Relaxed structures from a DFT study of Ru on Hf's site in HfO2 (P21/c)

They can include metastable forms and reference structures, such as a clean host or a free molecule. Learned potentials proposed many of the starting structures, and made any amorphous part.

A periodic cell (Hf47O96Ru, charge +1, net moment 3 μB), relaxed in HSE06:
144
Lattice="-4.2489 10.3633 -5.2169 4.2489 10.3633 5.2169 11.0918 -5.1816 -5.2374" pbc="T T T"
Ru 7.84 5.311 -8.73
O 6.27 6.446 -8.04
O 6.746 3.896 -7.724
O 6.635 9.006 -7.736
O 8.495 0.898 -7.054
O 8.492 6.021 -7.064
O 3.396 6.078 -7.049
O 8.489 11.233 -7.04
Hf 5.081 4.968 -6.751
Hf 5.079 10.15 -6.764
Hf 7.326 2.37 -6.294
Hf 2.201 7.566 -6.316
Hf 7.292 7.591 -6.319
O 8.973 -1.659 -6.026
O 3.908 3.479 -6.019
O 9.035 3.483 -6.024
O 9.022 8.629 -6.046
O -1.199 8.654 -6.001
O 3.907 8.654 -6.017
O 10.713 -3.76 -5.523
O 10.852 1.268 -5.353
O 5.74 6.453 -5.378
O 10.87 11.669 -5.351
O 5.748 1.255 -5.338
O 10.85 6.436 -5.347
O 0.614 6.451 -5.335
O 0.609 11.614 -5.323
O 5.757 11.625 -5.348
O 6.216 3.927 -5.117
O 1.114 9.102 -5.107
O 6.23 9.101 -5.126
O 8.058 6.88 -4.464
O 8.061 1.714 -4.43
O 2.939 6.88 -4.428
O -2.304 11.908 -4.361
O 2.936 12.074 -4.424
O 8.074 12.098 -4.431
Hf 9.783 -2.393 -4.191
Hf -0.43 7.941 -4.161
Hf 9.789 13.209 -4.15
Hf 4.656 2.794 -4.14
Hf 9.774 2.803 -4.136
Hf 4.65 7.985 -4.138
Hf 9.759 7.996 -4.145
Hf -0.481 13.146 -4.113
Hf 4.656 13.173 -4.147
Hf 6.879 0.202 -3.703
Hf 11.981 0.212 -3.715
Hf 1.77 5.38 -3.697
Hf 6.875 5.395 -3.705
Hf 11.992 5.406 -3.7
Hf 1.763 10.578 -3.706
Hf 6.879 10.594 -3.715
Hf 11.982 10.596 -3.706
Hf 6.878 15.767 -3.711
O 8.588 -0.877 -3.42
O 3.458 4.266 -3.383
O 8.588 4.302 -3.417
O -1.688 9.487 -3.394
O 3.462 9.477 -3.411
O 8.585 9.492 -3.429
O 3.469 14.669 -3.414
O 8.601 14.666 -3.398
O 5.306 1.329 -2.725
O 10.432 1.331 -2.736
O 0.209 6.5 -2.731
O 5.298 6.501 -2.74
O 10.406 6.53 -2.74
O 0.164 11.67 -2.72
O 5.304 11.697 -2.742
O 10.425 11.744 -2.725
O 5.316 16.875 -2.727
O 5.785 -1.334 -2.504
O 0.655 3.827 -2.506
O 5.782 3.843 -2.493
O 10.906 3.85 -2.51
O 0.63 9.012 -2.509
O 5.781 9.028 -2.51
O 10.893 9.053 -2.514
O 0.658 14.193 -2.507
O 5.788 14.214 -2.511
O 2.498 0.878 -1.818
O 7.619 0.877 -1.819
O 2.501 6.026 -1.802
O 7.621 6.064 -1.832
O 12.704 6.061 -1.834
O 2.482 11.226 -1.811
O 7.62 11.249 -1.835
O 2.502 16.435 -1.818
Hf 4.213 -0.209 -1.533
Hf 4.202 4.928 -1.507
Hf -0.899 4.968 -1.524
Hf 9.334 4.969 -1.537
Hf -0.821 10.128 -1.468
Hf 4.217 10.144 -1.531
Hf 9.325 10.154 -1.534
Hf -0.89 15.337 -1.522
Hf 4.222 15.33 -1.542
Hf 1.268 2.348 -1.116
Hf 6.439 2.37 -1.09
Hf 11.579 2.384 -1.094
Hf 1.34 7.534 -1.084
Hf 6.432 7.55 -1.099
Hf 11.541 7.573 -1.099
Hf 1.33 12.745 -1.087
Hf 6.441 12.739 -1.104
Hf 1.349 17.929 -1.094
O 8.148 3.473 -0.804
O 13.323 3.472 -0.812
O 3.039 8.637 -0.804
O 8.143 8.656 -0.81
O 3.037 13.833 -0.816
O 2.999 3.422 -0.736
O 4.872 6.42 -0.124
O 9.982 6.439 -0.123
O 4.876 11.625 -0.144
O 0.245 3.947 0.106
O 5.321 3.898 0.128
O 10.479 3.928 0.098
O 0.261 9.105 0.117
O 5.343 9.1 0.113
O 10.451 9.106 0.101
O 0.226 14.31 0.11
O 5.352 14.298 0.096
O 0.274 19.666 0.217
O 2.077 6.883 0.8
O 7.181 6.89 0.784
O 12.297 6.899 0.778
O 2.061 12.098 0.797
O 7.195 12.065 0.773
O 2.073 17.287 0.805
Hf 3.78 7.994 1.096
Hf 8.894 7.984 1.073
Hf 3.783 13.176 1.067
Hf 6.001 5.394 1.508
Hf 6.015 10.575 1.503
O 2.579 4.258 1.832
O 2.612 9.502 1.804
O 7.716 9.475 1.813
O 2.606 14.686 1.797
O 4.454 11.684 2.435
O 4.438 6.501 2.488
O 4.913 9.026 2.751
Hf 3.356 10.206 3.702

A periodic cell (Hf47O96Ru, charge +2, net moment 2 μB), relaxed in HSE06:
144
Lattice="-4.2489 10.3633 -5.2169 4.2489 10.3633 5.2169 11.0918 -5.1816 -5.2374" pbc="T T T"
Ru 7.732 5.415 -8.913
O 6.259 6.461 -8.029
O 6.716 3.932 -7.778
O 6.621 9.01 -7.729
O 8.439 6.052 -7.176
O 3.403 6.085 -7.056
O 8.485 0.869 -7.037
O 8.485 11.228 -7.048
Hf 5.072 4.952 -6.75
Hf 5.076 10.165 -6.752
Hf 7.321 2.384 -6.315
Hf 2.201 7.569 -6.321
Hf 7.296 7.598 -6.306
O 9.022 3.494 -6.061
O 9.052 -1.749 -6.046
O 3.901 3.471 -6.022
O 9.024 8.633 -6.042
O -1.202 8.652 -6.01
O 3.906 8.662 -6.025
O 10.851 1.25 -5.355
O 10.84 6.432 -5.361
O 5.742 6.45 -5.382
O 5.742 1.258 -5.341
O 0.604 6.464 -5.328
O 0.614 11.625 -5.329
O 5.75 11.622 -5.341
O 10.87 11.653 -5.35
O 10.91 -3.994 -5.234
O 6.218 3.922 -5.136
O 1.108 9.109 -5.114
O 6.228 9.101 -5.117
O 8.057 1.725 -4.451
O 8.082 6.852 -4.493
O 2.938 6.884 -4.439
O -2.243 11.969 -4.381
O 2.936 12.074 -4.428
O 8.065 12.083 -4.429
Hf 9.742 -2.348 -4.155
Hf -0.444 7.943 -4.178
Hf 4.65 2.797 -4.141
Hf 9.772 2.804 -4.148
Hf 4.645 7.986 -4.141
Hf 9.768 7.993 -4.146
Hf -0.433 13.171 -4.11
Hf 4.656 13.172 -4.14
Hf 9.77 13.182 -4.14
Hf 6.865 0.223 -3.715
Hf 11.988 0.21 -3.714
Hf 1.771 5.389 -3.698
Hf 6.877 5.39 -3.715
Hf 11.989 5.392 -3.708
Hf 1.763 10.582 -3.71
Hf 6.874 10.585 -3.699
Hf 11.983 10.584 -3.703
Hf 6.873 15.76 -3.709
O -1.835 9.571 -3.471
O 8.585 -0.86 -3.433
O 3.465 4.284 -3.395
O 8.591 4.297 -3.422
O 3.45 9.469 -3.405
O 8.584 9.479 -3.421
O 3.473 14.666 -3.406
O 8.589 14.659 -3.407
O 5.302 1.333 -2.729
O 10.428 1.334 -2.739
O 0.203 6.506 -2.731
O 5.305 6.503 -2.746
O 10.433 6.523 -2.739
O 0.162 11.684 -2.729
O 5.296 11.694 -2.724
O 10.428 11.744 -2.724
O 5.316 16.876 -2.723
O 5.788 -1.328 -2.512
O 0.675 3.834 -2.499
O 5.787 3.847 -2.506
O 10.91 3.847 -2.512
O 0.539 9.031 -2.537
O 5.775 9.029 -2.506
O 10.903 9.046 -2.512
O 0.671 14.198 -2.506
O 5.791 14.212 -2.506
O 2.501 0.881 -1.806
O 7.62 0.889 -1.832
O 2.501 6.043 -1.808
O 12.742 6.048 -1.818
O 7.631 6.074 -1.848
O 2.475 11.221 -1.812
O 7.619 11.244 -1.824
O 2.506 16.425 -1.812
Hf 4.224 -0.207 -1.536
Hf -0.891 4.968 -1.532
Hf 4.214 4.956 -1.527
Hf 9.334 4.965 -1.539
Hf 4.211 10.144 -1.525
Hf -0.882 10.17 -1.503
Hf 9.329 10.15 -1.53
Hf -0.888 15.337 -1.524
Hf 4.226 15.324 -1.535
Hf 1.322 2.379 -1.103
Hf 6.444 2.378 -1.097
Hf 11.564 2.374 -1.097
Hf 1.319 7.548 -1.091
Hf 6.443 7.557 -1.102
Hf 11.548 7.556 -1.105
Hf 1.334 12.742 -1.082
Hf 6.433 12.733 -1.091
Hf 1.352 17.91 -1.096
O 3.021 3.43 -0.761
O 13.326 3.442 -0.814
O 8.149 3.478 -0.8
O 3.021 8.644 -0.806
O 8.153 8.657 -0.803
O 3.041 13.825 -0.804
O 4.878 6.433 -0.13
O 9.993 6.438 -0.126
O 4.861 11.621 -0.103
O 0.245 3.902 0.116
O 5.337 3.917 0.117
O 10.479 3.921 0.097
O 0.242 9.11 0.102
O 5.34 9.104 0.113
O 10.474 9.103 0.096
O 0.23 14.3 0.112
O 5.348 14.301 0.103
O 0.297 19.579 0.182
O 2.069 6.882 0.786
O 7.191 6.892 0.783
O 12.312 6.893 0.779
O 2.058 12.089 0.806
O 7.181 12.073 0.792
O 2.069 17.288 0.815
Hf 3.785 7.975 1.075
Hf 8.902 7.988 1.074
Hf 3.781 13.171 1.081
Hf 6.017 5.4 1.508
Hf 6.008 10.574 1.525
O 2.589 4.261 1.823
O 2.612 9.482 1.811
O 7.713 9.483 1.809
O 2.614 14.688 1.798
O 4.442 6.498 2.484
O 4.422 11.699 2.534
O 4.915 9.016 2.741
Hf 3.349 10.139 3.678

A periodic cell (Hf47O96Ru, charge -4), relaxed in HSE06:
144
Lattice="-4.2489 10.3633 -5.2169 4.2489 10.3633 5.2169 11.0918 -5.1816 -5.2374" pbc="T T T"
Ru 7.852 5.582 -8.391
O 5.989 6.536 -7.97
O 6.671 9.016 -7.788
O 6.681 3.857 -7.712
O 8.465 0.864 -7.047
O 3.349 6.034 -7.009
O 8.471 11.21 -7.007
Hf 5.133 4.97 -6.76
Hf 5.11 10.113 -6.765
Hf 9.859 5.154 -6.724
Hf 7.332 7.372 -6.542
Hf 7.311 2.382 -6.321
Hf 2.186 7.548 -6.284
O 8.971 -1.675 -6.05
O 8.988 8.532 -6.081
O 9.039 3.432 -6.028
O 3.923 3.465 -6.03
O -1.205 8.636 -6.021
O 3.909 8.628 -6.033
O 10.717 -3.791 -5.533
O 5.745 1.263 -5.351
O 5.809 6.477 -5.354
O 10.832 11.592 -5.355
O 10.841 1.259 -5.347
O 8.466 6.124 -5.28
O 0.621 6.433 -5.323
O 10.937 6.445 -5.318
O 0.612 11.608 -5.319
O 5.747 11.618 -5.342
O 6.21 9.145 -5.151
O 6.224 3.944 -5.117
O 1.09 9.1 -5.087
O 8.049 1.714 -4.419
O 2.954 6.897 -4.419
O -2.226 12.147 -4.373
O 2.9 12.08 -4.387
O 8.044 12.146 -4.413
Hf 9.802 -2.409 -4.207
Hf 9.49 7.81 -4.151
Hf 4.709 7.995 -4.159
Hf 9.818 13.247 -4.177
Hf 4.676 2.831 -4.137
Hf 9.789 2.8 -4.126
Hf -0.53 8.063 -4.079
Hf 4.635 13.138 -4.124
Hf -0.508 13.157 -4.128
Hf 6.892 0.204 -3.697
Hf 11.995 0.216 -3.721
Hf 1.754 5.42 -3.681
Hf 11.991 5.393 -3.718
Hf 6.997 5.461 -3.713
Hf 11.939 10.543 -3.732
Hf 6.912 10.579 -3.746
Hf 6.884 15.768 -3.686
Hf 1.706 10.556 -3.635
O 8.723 9.665 -3.545
O 8.593 -0.889 -3.428
O 3.459 4.304 -3.415
O 8.602 4.265 -3.358
O 3.458 9.482 -3.425
O -1.595 9.595 -3.386
O 3.489 14.696 -3.449
O 8.585 14.673 -3.402
O 7.676 7.368 -3.339
O 5.264 6.479 -2.758
O 5.312 1.323 -2.726
O 10.426 1.313 -2.739
O 0.17 6.538 -2.717
O 10.365 6.456 -2.731
O 0.149 11.73 -2.675
O 5.325 11.696 -2.741
O 10.435 11.737 -2.742
O 5.304 16.885 -2.727
O 5.784 -1.344 -2.485
O 0.655 3.84 -2.498
O 5.78 3.82 -2.52
O 10.902 3.822 -2.474
O 10.892 9.006 -2.499
O 0.67 9.054 -2.461
O 5.765 9.058 -2.54
O 0.678 14.227 -2.495
O 5.774 14.21 -2.488
O 7.61 0.83 -1.797
O 2.513 0.861 -1.821
O 2.484 6.065 -1.801
O 12.705 6.059 -1.843
O 7.616 11.212 -1.817
O 2.513 11.253 -1.807
O 2.505 16.42 -1.829
O 7.481 5.733 -1.566
Hf 9.367 10.171 -1.575
Hf 4.214 -0.221 -1.516
Hf 9.329 4.913 -1.474
Hf -0.904 4.968 -1.533
Hf 4.237 4.977 -1.538
Hf 4.228 10.142 -1.549
Hf -0.898 15.286 -1.49
Hf 4.211 15.343 -1.525
Hf 6.564 7.517 -1.257
Hf 6.435 2.36 -1.082
Hf 11.565 2.372 -1.081
Hf 1.283 7.609 -1.08
Hf 11.537 7.551 -1.117
Hf 1.307 12.745 -1.061
Hf 6.462 12.743 -1.1
Hf 1.295 17.95 -1.082
Hf 1.321 2.33 -1.049
O 8.218 8.636 -0.861
O 8.214 3.318 -0.817
O 3.044 3.465 -0.802
O 13.202 3.527 -0.812
O 3.036 8.658 -0.81
O 3.053 13.837 -0.807
O 9.97 6.437 -0.118
O 4.89 6.453 -0.148
O 4.893 11.633 -0.149
O 5.379 9.12 0.048
O 0.178 19.403 -0.035
O 5.36 3.925 0.101
O 10.448 3.931 0.138
O 0.242 3.963 0.086
O 10.469 9.116 0.115
O 0.21 14.271 0.104
O 5.371 14.293 0.113
O 0.256 9.063 0.204
O 2.081 6.906 0.808
O 12.269 6.908 0.777
O 7.177 6.957 0.781
O 2.118 12.072 0.808
O 7.205 12.086 0.784
O 2.032 17.278 0.816
Hf 3.82 7.99 1.045
Hf 8.903 7.991 1.072
Hf 3.807 13.174 1.081
Hf 6.012 5.425 1.488
Hf 6.02 10.571 1.479
O 2.622 4.337 1.819
O 2.632 9.487 1.8
O 7.752 9.508 1.785
O 2.605 14.681 1.785
O 4.482 11.678 2.432
O 4.434 6.519 2.489
O 4.964 9.029 2.65
Hf 3.383 10.162 3.69

A periodic cell (Hf47O96Ru, charge -3, net moment 1 μB), relaxed in HSE06:
144
Lattice="-4.2489 10.3633 -5.2169 4.2489 10.3633 5.2169 11.0918 -5.1816 -5.2374" pbc="T T T"
O 5.969 6.643 -7.802
O 6.495 3.695 -7.662
O 6.695 9.079 -7.729
O 8.474 0.848 -7.053
O 3.312 6.011 -7.007
O 8.479 11.253 -7.031
Hf 5.144 4.989 -6.796
O 8.43 6.032 -6.81
Hf 5.092 10.142 -6.759
Hf 7.291 2.361 -6.342
Hf 2.193 7.539 -6.309
Hf 7.275 7.523 -6.34
O 9.042 3.402 -6.089
O -1.183 8.613 -6.078
O 8.995 -1.696 -6.02
O 3.904 3.476 -6.019
O 3.908 8.631 -6.031
O 9.024 8.645 -6.048
O 10.67 -3.83 -5.399
O 5.734 1.256 -5.353
O 10.85 1.262 -5.354
O 0.631 6.419 -5.338
O 5.719 6.423 -5.273
O 10.858 6.432 -5.347
O 10.849 11.547 -5.347
O 0.623 11.624 -5.332
O 5.725 11.623 -5.347
O 6.234 3.926 -5.093
O 1.116 9.108 -5.126
O 6.196 9.12 -5.116
Ru -3.107 10.566 -4.594
O 8.045 1.726 -4.416
O 2.918 6.914 -4.402
O 2.926 12.085 -4.42
O 8.025 12.079 -4.423
O 7.99 6.975 -4.343
O -2.195 12.341 -4.275
Hf 4.657 2.826 -4.155
Hf 9.768 2.813 -4.171
Hf 9.754 7.965 -4.158
Hf 9.798 -2.413 -4.095
Hf -0.471 8.012 -4.14
Hf 4.651 7.983 -4.142
Hf -0.452 13.209 -4.123
Hf 4.647 13.161 -4.148
Hf 9.752 13.179 -4.109
Hf 6.889 0.215 -3.709
Hf 11.991 0.23 -3.719
Hf 1.745 5.394 -3.682
Hf 6.866 5.408 -3.704
Hf 11.988 5.385 -3.715
Hf 1.738 10.57 -3.692
Hf 6.874 10.572 -3.714
Hf 11.989 10.557 -3.726
Hf 6.865 15.768 -3.696
O 8.597 4.332 -3.452
O -1.555 9.581 -3.541
O 8.596 -0.864 -3.413
O 3.479 4.327 -3.418
O 3.481 9.505 -3.426
O 8.596 9.502 -3.436
O 3.481 14.674 -3.431
O 8.547 14.684 -3.429
O 10.413 11.612 -2.76
O 5.333 1.339 -2.741
O 10.413 1.348 -2.746
O 0.182 6.517 -2.723
O 5.298 6.529 -2.703
O 10.406 6.494 -2.745
O 0.208 11.721 -2.716
O 5.31 11.693 -2.739
O 5.278 16.881 -2.735
O 5.801 -1.344 -2.514
O 0.667 3.831 -2.491
O 10.889 3.847 -2.518
O 5.781 3.852 -2.502
O 0.695 9.021 -2.52
O 5.788 9.026 -2.507
O 10.894 8.991 -2.518
O 0.687 14.223 -2.481
O 5.771 14.198 -2.504
O 2.613 0.942 -1.882
O 7.612 0.86 -1.803
O 7.595 6.021 -1.784
O 2.493 6.062 -1.798
O 12.722 6.052 -1.832
O 2.514 11.235 -1.816
O 7.616 11.223 -1.818
O 2.501 16.371 -1.803
Hf 9.345 10.139 -1.55
Hf -1.031 10.189 -1.615
Hf 4.236 -0.217 -1.543
Hf -0.892 4.94 -1.512
Hf 4.219 4.978 -1.525
Hf 9.333 4.966 -1.543
Hf 4.225 10.153 -1.537
Hf -0.904 15.323 -1.513
Hf 4.219 15.313 -1.522
Hf 6.434 2.375 -1.096
Hf 11.554 2.388 -1.097
Hf 11.578 7.545 -1.096
Hf 1.303 7.586 -1.092
Hf 6.436 7.556 -1.09
Hf 1.319 12.723 -1.075
Hf 6.466 12.746 -1.094
Hf 1.316 17.905 -1.096
Hf 1.363 2.326 -0.985
O 8.164 3.44 -0.835
O 3.087 3.478 -0.818
O 13.188 3.516 -0.792
O 8.16 8.624 -0.831
O 3.049 8.654 -0.812
O 3.057 13.805 -0.8
O 4.867 6.447 -0.106
O 9.972 6.439 -0.136
O 4.889 11.618 -0.125
O 0.14 19.238 0.021
O 5.398 3.949 0.1
O 10.44 3.933 0.103
O 0.236 3.957 0.121
O 0.239 9.103 0.112
O 5.363 9.112 0.091
O 10.459 9.118 0.094
O 0.258 14.25 0.12
O 5.36 14.277 0.119
O 2.058 6.946 0.806
O 7.176 6.914 0.807
O 12.249 6.936 0.818
O 2.092 12.055 0.798
O 7.202 12.084 0.771
O 2.077 17.25 0.795
Hf 3.789 8.004 1.084
Hf 8.912 7.987 1.068
Hf 3.807 13.15 1.103
Hf 6.01 5.4 1.526
Hf 6.023 10.588 1.519
O 2.681 4.434 1.773
O 2.626 9.489 1.826
O 7.751 9.498 1.775
O 2.613 14.642 1.808
O 4.453 6.54 2.5
O 4.47 11.667 2.484
O 4.972 9.033 2.688
Hf 3.402 10.145 3.738

A periodic cell (Hf47O96Ru, charge -2), relaxed in HSE06:
144
Lattice="-4.2489 10.3633 -5.2169 4.2489 10.3633 5.2169 11.0918 -5.1816 -5.2374" pbc="T T T"
Ru 7.813 5.302 -8.633
O 6.083 6.542 -7.915
O 6.639 3.771 -7.693
O 6.67 9.048 -7.735
O 8.492 0.88 -7.057
O 3.354 6.033 -7.025
O 8.485 11.257 -7.045
O 8.525 6.122 -6.901
Hf 5.129 4.983 -6.783
Hf 5.085 10.143 -6.765
Hf 7.304 2.353 -6.319
Hf 2.199 7.545 -6.313
Hf 7.285 7.571 -6.335
O -1.171 8.61 -6.056
O 8.962 -1.656 -6.021
O 9.013 3.449 -6.032
O 3.917 3.472 -6.027
O 3.917 8.63 -6.031
O 9.009 8.681 -6.022
O 10.674 -3.753 -5.55
O 10.849 1.269 -5.354
O 5.74 1.254 -5.343
O 0.644 6.414 -5.345
O 5.735 6.442 -5.323
O 10.862 6.447 -5.347
O 0.624 11.608 -5.335
O 5.742 11.631 -5.35
O 10.852 11.63 -5.349
O 6.226 3.933 -5.105
O 1.129 9.1 -5.123
O 6.212 9.125 -5.119
O 8.052 1.711 -4.416
O 2.934 6.901 -4.409
O 8.018 6.944 -4.392
O -2.224 12.074 -4.389
O 2.935 12.081 -4.423
O 8.065 12.097 -4.434
Hf 9.809 -2.429 -4.16
Hf 9.766 2.81 -4.154
Hf 9.758 7.989 -4.156
Hf 9.816 13.231 -4.162
Hf 4.662 2.813 -4.148
Hf -0.442 7.98 -4.142
Hf 4.657 7.988 -4.14
Hf -0.543 13.125 -4.131
Hf 4.648 13.17 -4.148
Hf 6.887 0.198 -3.7
Hf 11.981 0.224 -3.716
Hf 1.76 5.383 -3.689
Hf 6.87 5.409 -3.706
Hf 11.979 5.403 -3.722
Hf 1.75 10.57 -3.698
Hf 6.889 10.599 -3.721
Hf 11.99 10.587 -3.719
Hf 6.877 15.764 -3.702
O 8.594 -0.885 -3.416
O 3.477 4.301 -3.405
O 8.588 4.319 -3.432
O -1.522 9.459 -3.431
O 3.491 9.504 -3.43
O 8.591 9.502 -3.424
O 3.468 14.674 -3.426
O 8.581 14.674 -3.419
O 5.313 1.333 -2.731
O 10.416 1.339 -2.741
O 0.201 6.506 -2.723
O 5.299 6.515 -2.719
O 10.394 6.513 -2.747
O 0.202 11.691 -2.718
O 5.317 11.701 -2.747
O 10.418 11.676 -2.747
O 5.299 16.878 -2.737
O 5.793 -1.344 -2.508
O 0.666 3.828 -2.491
O 5.784 3.847 -2.499
O 10.892 3.848 -2.519
O 0.749 9.017 -2.499
O 5.793 9.027 -2.511
O 10.893 9.022 -2.518
O 0.662 14.211 -2.487
O 5.774 14.211 -2.507
O 2.511 0.856 -1.826
O 7.611 0.862 -1.806
O 2.503 6.042 -1.8
O 7.605 6.039 -1.804
O 12.694 6.056 -1.845
O 2.517 11.244 -1.818
O 7.617 11.236 -1.82
O 2.487 16.41 -1.809
Hf -0.932 10.132 -1.565
Hf 4.22 -0.224 -1.53
Hf -0.891 4.949 -1.515
Hf 4.213 4.945 -1.509
Hf 9.333 4.969 -1.541
Hf 9.336 10.148 -1.545
Hf 4.229 10.152 -1.543
Hf -0.892 15.339 -1.518
Hf 4.203 15.332 -1.534
Hf 6.428 2.374 -1.085
Hf 11.566 2.386 -1.095
Hf 1.33 7.561 -1.092
Hf 6.433 7.551 -1.093
Hf 11.557 7.562 -1.1
Hf 1.321 12.734 -1.09
Hf 6.456 12.752 -1.1
Hf 1.313 17.967 -1.075
Hf 1.308 2.311 -1.039
O 3.031 3.453 -0.792
O 8.156 3.456 -0.822
O 13.241 3.506 -0.814
O 3.059 8.644 -0.813
O 8.153 8.636 -0.824
O 3.047 13.823 -0.807
O 4.866 6.432 -0.112
O 9.975 6.44 -0.131
O 4.891 11.621 -0.146
O 5.346 3.915 0.11
O 10.458 3.934 0.1
O 0.239 3.955 0.116
O 0.233 9.109 0.101
O 5.361 9.106 0.094
O 10.45 9.111 0.099
O 0.245 14.295 0.114
O 5.36 14.279 0.111
O 0.219 19.499 0.061
O 2.069 6.914 0.802
O 7.172 6.9 0.797
O 12.276 6.91 0.788
O 2.081 12.077 0.793
O 7.197 12.085 0.783
O 2.075 17.263 0.793
Hf 3.785 8.003 1.087
Hf 8.897 7.982 1.07
Hf 3.798 13.164 1.084
Hf 5.986 5.389 1.526
Hf 6.019 10.579 1.499
O 2.614 4.334 1.811
O 2.604 9.495 1.8
O 7.741 9.495 1.785
O 2.612 14.663 1.806
O 4.467 11.671 2.434
O 4.434 6.531 2.497
O 4.931 9.037 2.69
Hf 3.367 10.182 3.707

A periodic cell (Hf47O96Ru, charge +2, net moment 2 μB), relaxed in HSE06:
144
Lattice="-4.2489 10.3633 -5.2169 4.2489 10.3633 5.2169 11.0918 -5.1816 -5.2374" pbc="T T T"
Ru 7.856 5.291 -8.727
O 6.285 6.422 -8.046
O 6.577 9.003 -7.754
O 6.753 3.881 -7.724
O 8.505 0.904 -7.066
O 8.496 6.015 -7.062
O 3.394 6.07 -7.044
O 8.475 11.227 -7.039
Hf 5.083 4.966 -6.753
Hf 5.106 10.205 -6.708
Hf 7.33 2.359 -6.299
Hf 2.195 7.565 -6.327
Hf 7.293 7.59 -6.325
O 3.92 8.66 -6.097
O 8.968 -1.622 -5.966
O 3.902 3.486 -6.024
O 9.027 3.475 -6.008
O 9.012 8.632 -6.044
O -1.204 8.652 -5.998
O 10.726 -3.766 -5.542
O 10.858 1.262 -5.35
O 5.74 6.459 -5.388
O 5.727 1.275 -5.331
O 10.85 6.433 -5.345
O 0.616 6.451 -5.337
O 0.61 11.611 -5.321
O 5.761 11.638 -5.337
O 10.867 11.668 -5.348
O 6.219 3.925 -5.117
O 1.114 9.097 -5.113
O 6.226 9.117 -5.13
O 8.055 6.878 -4.472
O 8.087 1.624 -4.439
O 2.943 6.898 -4.444
O -2.305 11.896 -4.365
O 2.941 12.074 -4.429
O 8.077 12.105 -4.425
Hf 9.858 -2.477 -4.225
Hf -0.428 7.934 -4.161
Hf 4.63 2.828 -4.145
Hf 9.778 2.796 -4.135
Hf 4.658 7.979 -4.148
Hf 9.759 7.99 -4.146
Hf -0.478 13.14 -4.109
Hf 4.652 13.186 -4.138
Hf 9.798 13.207 -4.146
Hf 11.991 0.209 -3.718
Hf 6.747 0.262 -3.71
Hf 1.767 5.391 -3.704
Hf 6.879 5.392 -3.705
Hf 11.992 5.409 -3.698
Hf 1.764 10.575 -3.71
Hf 6.886 10.599 -3.701
Hf 11.985 10.589 -3.707
Hf 6.88 15.765 -3.703
O 8.511 -0.92 -3.425
O 3.454 4.289 -3.387
O 8.578 4.275 -3.41
O -1.68 9.472 -3.386
O 3.475 9.482 -3.44
O 8.586 9.491 -3.426
O 3.465 14.671 -3.408
O 8.611 14.676 -3.406
O 10.408 1.304 -2.739
O 5.272 1.353 -2.721
O 0.207 6.498 -2.732
O 5.299 6.508 -2.75
O 10.407 6.523 -2.738
O 0.161 11.664 -2.717
O 5.307 11.705 -2.741
O 10.427 11.736 -2.719
O 5.317 16.886 -2.726
O 5.795 -1.317 -2.511
O 0.662 3.83 -2.511
O 10.907 3.837 -2.51
O 5.777 3.851 -2.491
O 0.635 9.01 -2.507
O 5.783 9.029 -2.518
O 10.896 9.046 -2.509
O 0.653 14.191 -2.506
O 5.788 14.226 -2.513
O 2.499 0.872 -1.821
O 7.613 0.884 -1.84
O 2.501 6.034 -1.808
O 7.625 6.063 -1.838
O 12.713 6.078 -1.825
O 2.486 11.225 -1.821
O 7.619 11.249 -1.828
O 2.501 16.438 -1.822
Hf 4.2 -0.216 -1.519
Hf 4.202 4.936 -1.505
Hf -0.89 4.973 -1.527
Hf 9.337 4.969 -1.537
Hf -0.818 10.123 -1.462
Hf 4.218 10.145 -1.54
Hf 9.319 10.15 -1.54
Hf -0.892 15.335 -1.52
Hf 4.216 15.331 -1.539
Hf 1.292 2.352 -1.136
Hf 6.442 2.382 -1.08
Hf 11.595 2.396 -1.087
Hf 1.345 7.537 -1.085
Hf 6.431 7.55 -1.106
Hf 11.542 7.584 -1.091
Hf 1.331 12.74 -1.088
Hf 6.432 12.743 -1.105
Hf 1.346 17.922 -1.095
O 8.149 3.479 -0.796
O 13.331 3.47 -0.812
O 3.04 8.641 -0.807
O 8.143 8.649 -0.816
O 3.032 13.837 -0.812
O 3.007 3.42 -0.741
O 4.872 6.421 -0.127
O 10.002 6.447 -0.121
O 4.874 11.622 -0.15
O 0.262 3.937 0.103
O 5.32 3.897 0.131
O 10.481 3.933 0.099
O 0.256 9.102 0.124
O 5.347 9.099 0.106
O 10.436 9.128 0.101
O 0.22 14.306 0.109
O 5.349 14.299 0.094
O 0.28 19.667 0.216
O 2.079 6.881 0.801
O 7.18 6.886 0.779
O 12.309 6.932 0.811
O 2.065 12.088 0.792
O 7.184 12.078 0.775
O 2.078 17.273 0.798
Hf 3.784 7.993 1.09
Hf 8.884 7.979 1.066
Hf 3.784 13.172 1.064
Hf 5.996 5.394 1.509
Hf 6.017 10.573 1.493
O 2.57 4.245 1.837
O 2.609 9.498 1.809
O 7.727 9.482 1.81
O 2.597 14.663 1.817
O 4.461 11.681 2.429
O 4.431 6.498 2.488
O 4.916 9.022 2.743
Hf 3.362 10.194 3.684
